Relaxed structures: amorphous Hf58La28Si8Ba6 oxynitride with 14% N

A learned potential made each cell by melting and quenching, and DFT then relaxed it at 0 K.

A cell of the glass, with its volume free (Ba2Hf22La11N9O55Si3), relaxed in r2SCAN+rVV10:
102
Lattice="11.3877 0 0 0 11.3877 0 0 0 11.3877" pbc="T T T"
Hf 0.563 4.191 0.075
N 9.121 10.42 0.128
O 2.656 1.144 0.264
N 10.945 2.206 0.28
Hf 2.309 10.558 0.278
O 0.362 9.693 0.379
N 5.474 5.783 0.626
O 6.922 0.47 0.83
Hf 8.972 3.063 0.934
La 4.651 8.009 1.116
Hf 7.545 9.961 1.321
O 9.873 6.927 1.443
O 4.056 10.448 1.516
O 4.728 2.683 1.735
O 1.435 4.127 1.84
La 0.824 7.71 1.811
N 7.686 4.307 1.999
Hf 7.975 6.414 2.064
Hf 5.713 4.444 2.209
O 6.937 8.167 2.164
La 2.524 1.976 2.348
O 1.66 10.958 2.331
La 10.544 11.084 2.263
O 9.154 1.778 2.513
O 2.949 8.203 2.823
O 8.278 10.556 3.036
O 10.72 9.007 3.172
Hf 3.236 10.113 3.379
Ba 6.469 1.058 3.498
O 6.142 6.01 3.514
O 9.871 3.922 3.913
Si 9.71 2.307 3.981
O 8.679 6.645 3.984
O 0.531 6.802 4.032
La 0.729 4.589 4.099
O 11.132 1.501 4.18
O 5.658 3.518 4.249
O 5.234 9.853 4.221
O 3.566 0.576 4.388
O 2.576 3.085 4.375
O 2.997 5.652 4.712
Hf 10.265 7.798 4.687
La 6.631 7.992 4.776
O 8.512 2.055 5.037
La 7.754 4.533 5.219
Hf 4.045 4.161 5.272
O 2.825 9.672 5.377
La 1.641 1.608 5.939
La 2.433 7.492 5.899
O 8.799 8.695 5.867
O 0.277 8.754 5.878
Hf 4.505 10.77 5.945
O 6.167 0.455 6.175
O 0.351 3.651 6.272
O 4.83 7.373 6.305
O 10.204 6.343 6.445
Ba 8.71 11.324 6.695
O 5.449 4.569 6.761
O 3.207 3.29 6.944
O 7.387 6.588 6.967
O 0.901 11.084 7.169
O 3.449 0.644 7.254
Si 0.412 9.516 7.278
O 7.746 3.247 7.506
La 5.632 2.218 7.637
Hf 11.043 4.892 7.624
Hf 8.895 7.735 7.715
Hf 5.475 6.28 7.823
O 4.48 9.71 7.767
O 10.326 9.555 7.936
O 1.297 5.842 8.012
N 1.604 8.781 8.289
O 7.521 9.173 8.252
Hf 2.673 10.613 8.479
O 10.289 3.207 8.705
Hf 2.989 4.103 8.77
O 9.434 5.771 8.869
N 3.674 6.03 8.982
Hf 8.408 3.942 9.188
O 6.507 0.231 9.268
O 9.797 0.421 9.315
Hf 5.883 9.565 9.28
O 6.639 5.065 9.426
O 4.418 2.887 9.462
Hf 2.045 7.148 9.593
O 5.878 7.435 9.66
Hf 0.039 1.777 9.811
N 1.406 3.36 9.797
O 9.74 8.19 9.757
O 1.093 11.268 9.857
Hf 10.567 9.993 10.119
O 3.815 10.677 10.111
Hf 8.079 0.574 10.46
Si 6.388 6.145 10.643
N 7.911 2.575 10.661
Hf 9.951 6.556 10.843
N 0.65 6.265 10.916
La 4.9 1.33 11.174
O 2.67 8.39 11.166
O 6.133 9.482 11.247
O 9.869 4.555 11.298
O 7.868 6.542 11.25

A cell of the glass, with its volume free (Ba2Hf22La11N9O55Si3), relaxed in r2SCAN+rVV10:
102
Lattice="11.3099 0 0 0 11.3099 0 0 0 11.3099" pbc="T T T"
Hf 6.254 3.488 0.24
O 0.255 8.021 0.209
Si 9.148 11.141 0.203
N 10.759 10.673 0.383
O 3.125 8.695 0.788
Hf 1.224 9.754 0.793
O 2.745 2.83 1.057
O 0.402 5.141 1.052
Hf 0.798 3.078 1.228
O 9.96 3.104 1.235
O 6.473 7.786 1.326
O 8.257 0.19 1.529
O 7.61 4.405 1.54
O 8.728 6.885 1.536
Hf 5.002 9.133 1.518
Hf 9.669 5.126 1.8
Hf 6.376 1.01 2.023
N 5.523 2.946 2.116
La 1.867 6.717 2.105
O 3.829 5.48 2.377
Si 7.503 7.334 2.536
O 0.598 1.523 2.583
Hf 3.686 3.39 2.746
N 5.346 10.752 2.685
O 1.244 9.35 2.784
La 9.604 1.572 3.184
O 1.303 3.951 3.308
O 10.85 6.3 3.342
O 4.597 8.269 3.351
Hf 6.925 3.789 3.522
O 8.148 8.506 3.468
O 9.268 4.195 3.618
N 6.822 6.158 3.597
O 3.262 1.654 3.728
N 7.335 1.731 3.703
Hf 4.669 6.367 3.964
La 10.587 8.871 4.122
O 2.557 6.951 4.284
La 3.433 10.419 4.286
Hf 1.422 1.936 4.448
O 4.763 4.149 4.469
O 9.495 10.849 4.528
Hf 11.085 4.761 4.667
La 7.158 10.325 4.67
O 10.914 2.702 5.217
O 1.421 0.111 5.309
O 7.206 4.321 5.541
Hf 7.907 6.206 5.477
O 2.158 3.311 5.789
O 5.217 11.211 5.77
O 4.228 6.162 5.981
O 6.528 7.773 5.99
O 9.737 5.383 6.119
O 9.228 7.829 6.057
O 0.901 5.751 6.229
Hf 2.374 7.258 6.213
O 0.514 8.331 6.247
O 3.108 9.132 6.296
Hf 3.912 3.97 6.421
Ba 9.543 0.87 6.902
O 4.478 2.184 6.956
Si 5.253 0.771 7.128
O 7.89 10.334 7.053
Hf 10.7 6.915 7.344
La 1.437 10.362 7.393
Hf 7.902 8.465 7.518
O 7.429 6.167 7.598
Hf 5.435 6.845 7.603
O 6.731 1.302 7.676
La 0.594 3.483 7.691
La 7.324 3.688 7.764
O 5.174 4.805 7.903
O 0.875 1.192 8.124
O 3.38 7.073 8.157
O 2.779 4.104 8.294
O 9.548 3.086 8.357
O 4.587 11.247 8.395
O 6.161 8.612 8.547
O 10.632 10.479 8.635
O 11.168 5.415 8.69
N 9.229 7.716 8.937
O 0.544 7.867 8.933
Hf 3.716 5.376 9.568
La 6.83 11.073 9.571
La 3.748 9.044 9.687
O 5.335 6.596 9.813
Hf 10.426 9.022 9.94
Hf 0.137 0.666 9.989
Ba 3.36 1.811 9.959
O 7.595 4.026 10.11
N 1.845 10.683 10.289
N 9.18 1.103 10.368
Hf 9.584 3.155 10.385
Hf 0.289 6.185 10.44
N 0.392 2.671 10.49
La 7.645 6.683 10.543
O 4.601 3.989 10.662
O 2.261 6.057 10.734
O 8.528 9.768 10.744
O 9.704 5.343 10.948
O 5.328 9.963 11.002
O 6.224 1.523 11.227

A cell of the glass, with its volume free (Ba3Hf21La10N8O54Si3), relaxed in r2SCAN+rVV10:
99
Lattice="11.4061 0 0 0 11.4061 0 0 0 11.4061" pbc="T T T"
O 9.358 1.175 0.003
La 7.069 0.323 0.277
O 5.761 4.655 0.274
O 2.929 3.665 0.535
O 4.893 7.22 0.624
O 10.782 7.464 0.606
O 11.334 10.378 0.651
O 4.508 0.952 0.752
O 1.052 1.948 0.901
N 3.388 9.404 0.895
O 7.605 7.798 0.955
O 0.434 4.456 1.057
La 9.155 3.066 1.401
O 7.07 2.211 1.518
Si 1.617 3.407 1.501
Hf 6.494 6.057 1.524
Hf 0.787 6.437 1.625
O 8.649 10.173 1.624
Hf 10.296 8.973 1.832
Hf 0.131 0.461 1.94
O 8.35 5.313 1.944
La 4.953 2.907 2.077
Hf 3.943 11.131 2.155
Hf 3.835 7.938 2.306
O 5.85 10.334 2.259
O 0.886 8.406 2.435
O 2.608 6.395 2.664
Hf 7.354 9.067 2.691
O 1.862 0.013 2.889
O 10.234 1.563 2.877
O 2.031 3.424 3.065
O 5.752 4.962 3.106
N 5.803 7.622 3.147
O 9.184 7.786 3.15
O 11.145 5.79 3.325
O 10.886 10.349 3.435
O 4.418 1.079 3.566
O 3.38 9.365 3.697
Hf 9.191 5.439 3.788
Hf 1.376 9.687 4.072
O 8.486 3.574 4.18
O 7.966 9.778 4.456
Hf 5.786 6.299 4.66
La 9.321 0.513 4.816
La 1.618 5.621 4.777
Ba 2.518 1.726 5.165
O 0.674 8.041 5.167
N 7.788 6.084 5.272
Ba 5.51 10.125 5.296
La 9.478 8.268 5.426
O 3.94 5.976 5.457
O 10.205 4.68 5.747
O 1.619 10.564 5.917
O 11.269 1.539 5.988
O 7.428 0.511 6.084
Hf 8.089 4.078 6.149
O 5.726 7.661 6.392
O 1.587 3.921 6.515
O 10.356 10.181 6.505
O 6.341 3.279 6.865
O 3.278 8.872 7.001
Hf 10.947 3.27 7.053
Hf 1.127 8.436 7.106
O 4.741 0.293 7.221
O 9.025 2.683 7.342
Hf 4.013 6.977 7.327
N 1.955 6.501 7.363
Hf 6.43 1.389 7.463
O 8.122 8.621 7.49
Hf 0.18 0.232 7.588
Hf 7.098 6.864 7.816
O 2.159 1.016 7.895
Si 1.665 4.924 7.863
O 8.207 5.231 7.876
O 10.756 7.789 7.866
Hf 3.117 10.674 7.96
O 5.346 5.764 8.261
O 0.169 4.707 8.444
Hf 9.656 9.387 8.463
N 1.053 9.941 8.598
O 9.754 11.346 8.682
N 11.313 2.009 8.794
O 2.709 4.252 8.929
N 7.156 1.585 9.365
O 3.862 7.701 9.411
Hf 9.301 1.786 9.519
La 6.839 4.09 9.566
O 3.704 10.465 9.798
La 1.885 2.218 9.9
N 7.297 6.875 9.854
Ba 10.069 5.999 9.953
O 9.126 8.851 10.329
O 8.954 3.68 10.371
La 3.724 5.603 10.642
O 6.585 9.479 10.637
Hf 4.645 8.938 10.733
Si 7.67 8.213 10.76
La 1.407 9.055 10.874
O 1.874 6.776 11.333

A cell of the glass, with its volume free (Ba2Hf22La11N9O55Si3), relaxed in r2SCAN+rVV10:
102
Lattice="11.2645 0 0 0 11.2645 0 0 0 11.2645" pbc="T T T"
Hf 7.157 9.209 0.196
O 10.575 4.621 0.315
O 0.519 9.913 0.336
Si 5.015 5.637 0.389
O 4.782 3.984 0.455
N 6.963 11.235 0.483
Hf 2.708 3.121 0.823
N 9.346 8.841 0.857
O 1.175 6.814 1.088
Hf 10.125 10.857 1.228
O 0.882 2.268 1.366
O 9.254 1.428 1.662
O 3.126 8.643 1.898
N 5.094 6.152 2
Hf 2.958 6.593 1.984
O 6.76 8.492 1.97
O 4.749 10.748 2.041
O 2.593 4.567 2.3
Hf 7.489 0.637 2.388
O 3.291 1.916 2.404
La 10.351 3.419 2.43
O 0.241 11.04 2.716
Hf 8.674 8.426 2.758
N 8.226 6.291 2.898
Si 3.978 9.579 2.91
O 8.878 10.475 2.909
La 5.09 4.039 3.044
Hf 1.549 1.211 3.142
O 6.782 2.379 3.114
La 0.938 8.733 3.114
Hf 6.216 7.05 3.519
O 2.797 10.492 3.71
O 11.115 5.275 3.755
O 0.757 2.867 4.019
N 2.39 6.775 4.013
O 10.186 7.983 4.016
N 4.812 8.637 4.064
La 4.59 1.136 4.158
O 6.717 11.22 4.212
Hf 9.519 6.073 4.508
Hf 1.821 4.802 4.576
O 3.493 3.632 4.691
O 7.565 8.355 4.762
N 5.394 5.75 4.882
O 9.966 1.489 4.997
O 2.11 1.17 5.139
O 0.821 9.322 5.384
O 8.815 4.385 5.516
Hf 3.801 7.285 5.53
Hf 6.143 9.674 5.558
La 7.92 2.238 5.697
Ba 9.69 10.257 5.66
O 5.392 2.379 5.943
O 4.466 10.878 5.855
Hf 0.28 2.04 6.131
Hf 2.243 10.613 6.128
O 0.598 4.294 6.315
Hf 4.68 4.384 6.383
N 2.947 5.56 6.478
O 9.818 6.546 6.549
O 5.521 8.1 6.773
O 2.816 8.629 6.752
O 0.524 0.195 6.852
N 6.936 10.838 7.12
La 0.551 7.818 7.298
Hf 5.363 0.816 7.394
Hf 9.801 4.634 7.412
O 9.879 2.59 7.467
O 5.909 5.266 7.703
La 7.557 7.266 7.677
O 3.255 0.274 7.835
O 6.931 2.225 7.855
Hf 1.915 4.516 8.006
O 9.809 8.929 7.993
O 1.298 2.512 8.054
O 3.761 3.382 8.201
O 8.447 5.302 8.743
O 11.192 4.699 8.863
O 1.819 6.355 8.942
Hf 2.827 1.686 9.098
Ba 3.865 8.039 9.121
O 0.94 9.341 9.207
La 7.856 0.624 9.37
O 5.328 0.882 9.45
La 6.414 3.807 9.421
O 8.088 8.267 9.872
O 1.196 0.702 9.971
La 10.771 2.546 9.983
Hf 10.17 9.027 9.964
O 8.431 2.701 10.176
O 10.638 7.066 10.155
O 1.871 3.87 10.378
Si 1.464 10.398 10.359
O 9.798 11.078 10.405
O 5.454 9.385 10.511
O 3.044 10.233 10.607
Hf 0.847 5.792 10.678
O 6.34 5.942 10.762
O 3.535 1.613 11.041
O 3.592 6.257 11.145
La 8.763 6.118 11.195
Hf 4.775 11.164 11.221

A cell of the glass, with its volume free (Ba2Hf22La9N9O52Si3), relaxed in r2SCAN+rVV10:
97
Lattice="11.0984 0 0 0 11.0984 0 0 0 11.0984" pbc="T T T"
O 7.548 0.581 0.215
N 4.824 9.142 0.387
La 3.555 0.33 0.452
Hf 11.083 6.487 0.546
O 5.052 2.038 0.734
O 0.657 4.602 0.76
O 9.042 6.048 0.835
O 5.557 6.595 1.219
Hf 0.145 2.855 1.624
Si 5.654 8.186 1.636
O 7.232 8.721 1.551
O 1.975 1.891 1.694
O 9.574 9.668 1.721
Ba 3.385 4.148 1.927
La 7.243 4.446 1.931
N 2.384 7.097 2.002
O 9.446 3.299 2.327
Hf 8.833 7.545 2.267
Ba 6.436 0.092 2.609
N 10.783 6.912 2.574
O 3.654 10.921 2.846
O 1.296 10.09 3.038
Si 1.228 6.533 3.135
O 10.998 1.274 3.161
Hf 2.931 8.821 3.243
O 7.097 2.45 3.301
N 5.021 8.395 3.277
O 7.72 6.3 3.39
Hf 10.426 10.178 3.388
O 5.246 4.793 3.468
Hf 2.095 0.929 3.577
O 1.362 4.956 3.608
Hf 9.007 2.178 3.984
O 3.114 2.601 4.084
O 9.279 8.518 4.071
O 8.839 0.075 4.174
O 1.652 7.542 4.395
Hf 5.864 6.372 4.539
O 9.177 3.919 5.025
La 5.385 3.012 5.062
O 6.957 8.033 5.188
O 3.076 9.417 5.289
La 9.177 6.073 5.475
Hf 5.183 9.055 5.454
O 1.602 0.898 5.644
O 10.377 2.016 5.639
La 1.476 3.72 5.61
O 10.886 9.705 5.56
O 6.639 10.48 5.601
Hf 8.401 9.417 5.675
O 6.688 5.059 5.81
O 7.51 2.032 5.882
N 4.673 7.022 6.141
Hf 1.202 8.243 6.242
O 0.535 6.314 6.406
O 5.007 1.21 6.504
Hf 10.85 0.349 6.621
O 3.619 3.766 6.719
Hf 8.995 2.858 6.935
O 8.684 7.867 7.005
O 8.836 10.959 7.024
Hf 6.756 0.655 7.313
La 3.291 0.125 7.448
N 4.839 9.373 7.517
O 8.98 4.69 7.578
Si 4.132 7.779 7.572
N 2.456 7.854 7.842
O 1.214 4.18 7.91
La 6.186 5.298 8.078
O 11 8.14 8.071
O 0.947 10.7 8.064
O 10.496 1.898 8.156
Hf 1.135 6.167 8.446
O 7.624 2.217 8.469
Hf 3.144 3.61 8.618
O 4.977 7.293 8.947
Hf 8.975 7.548 8.965
N 5.527 0.328 9.168
O 5.069 3.476 9.242
O 2.434 1.825 9.262
O 7.752 6.092 9.389
O 2.829 5.379 9.469
N 7.693 9.101 9.516
Hf 5.73 9.388 9.505
Hf 0.522 1.119 9.629
O 10.543 5.977 9.561
Hf 0.548 9.183 9.656
La 9.292 4.102 9.939
O 10.244 10.739 9.977
Hf 6.317 1.999 10.266
O 1.359 7.463 10.387
O 1.699 10.621 10.512
O 10.049 8.287 10.682
O 7.387 3.588 10.942
O 10.677 2.219 10.983
La 3.593 7.015 10.977
Hf 8.677 10.088 11.015

A cell of the glass, with its volume free (Ba2Hf22La11N9O55Si3), relaxed in r2SCAN+rVV10:
102
Lattice="11.3915 0 0 0 11.3915 0 0 0 11.3915" pbc="T T T"
O 9.353 9.46 0.078
Hf 5.273 10.873 0.1
O 5.817 6.805 0.276
Si 4.155 2.585 0.394
N 3.684 9.583 0.629
O 6.708 9.544 0.755
Hf 2.177 11.015 0.792
O 1.141 1.443 0.94
Hf 7.371 2.616 0.872
O 0.441 9.84 0.851
N 3.952 0.988 1.029
La 10.488 2.575 1.015
O 7.209 4.769 0.97
La 1.631 5.395 1.126
O 8.941 6.917 1.123
N 6.762 0.713 1.245
Hf 10.529 8.159 1.202
O 3.65 3.709 1.497
O 3.459 6.913 1.482
O 9.792 0.436 1.813
Hf 8.146 10.544 1.808
La 5.21 5.508 2.245
O 8.582 3.253 2.429
Hf 8.702 5.429 2.382
O 10.817 4.728 2.518
O 0.668 7.387 2.452
N 9.68 9.279 2.796
O 1.824 10.794 2.855
Hf 11.134 10.746 2.972
La 3.03 8.65 3.123
La 5.308 0.81 3.279
Ba 1.892 2.32 3.279
O 7.137 5.758 3.542
O 1.97 4.947 3.569
O 7.25 10.702 3.624
O 9.661 6.719 3.907
Hf 0.226 6.023 3.95
O 4.574 7.053 4.106
O 4.645 10.179 4.084
O 11.06 0.917 4.214
O 4.914 4.591 4.56
Hf 9.273 8.527 4.714
O 7.258 8.12 4.76
O 6.596 1.991 4.886
O 3.867 2.237 4.949
Ba 9.086 2.521 5.031
O 1.786 7.211 4.96
Hf 3.213 5.74 5.136
O 11.039 9.848 5.052
Hf 6.27 9.768 5.239
Hf 6.19 6.323 5.345
O 11.162 5.339 5.808
Hf 5.593 3.247 5.891
O 0.606 2.368 6.067
O 7.133 4.624 6.069
Hf 0.108 0.162 6.201
O 7.761 10.592 6.304
O 2.229 0.298 6.374
O 2.417 4.331 6.416
Hf 2.639 2.201 6.536
O 9.828 7.77 6.494
N 4.414 6.168 6.73
O 5.069 9.535 6.853
La 0.717 8.076 6.958
O 6.804 7.24 7.137
Hf 0.308 4.083 7.237
N 9.864 0.615 7.406
O 4.46 2.364 7.529
La 8.731 5.878 7.493
O 0.68 10.243 7.692
Si 8.309 11.252 7.694
N 9.809 3.732 7.785
Hf 4.982 7.782 7.918
O 2.978 8.306 8.142
N 7.44 1.281 8.293
La 3.235 10.528 8.293
O 1.676 2.838 8.38
La 3.408 4.831 8.61
O 0.763 5.737 8.569
O 5.97 4.087 8.728
Hf 9.311 2.155 8.855
O 8.507 10.127 8.876
Hf 5.775 2.086 9.131
O 0.231 8.18 9.308
O 4.868 6.352 9.513
O 4.924 0.349 9.705
O 7.966 6.068 9.686
O 5.265 8.944 9.788
La 10.845 10.425 9.754
Si 0.784 6.781 9.874
O 10.84 1.473 10.028
O 1.86 0.047 10.146
Hf 1.405 2.102 10.262
O 3.312 2.861 10.38
Hf 6.409 5.179 10.427
O 2.365 6.626 10.383
La 7.646 8.353 10.424
O 8.616 2.696 10.765
N 5.694 3.042 11.147
O 0.693 3.757 11.141
Hf 4.096 7.717 11.08
O 11.344 6.593 11.253
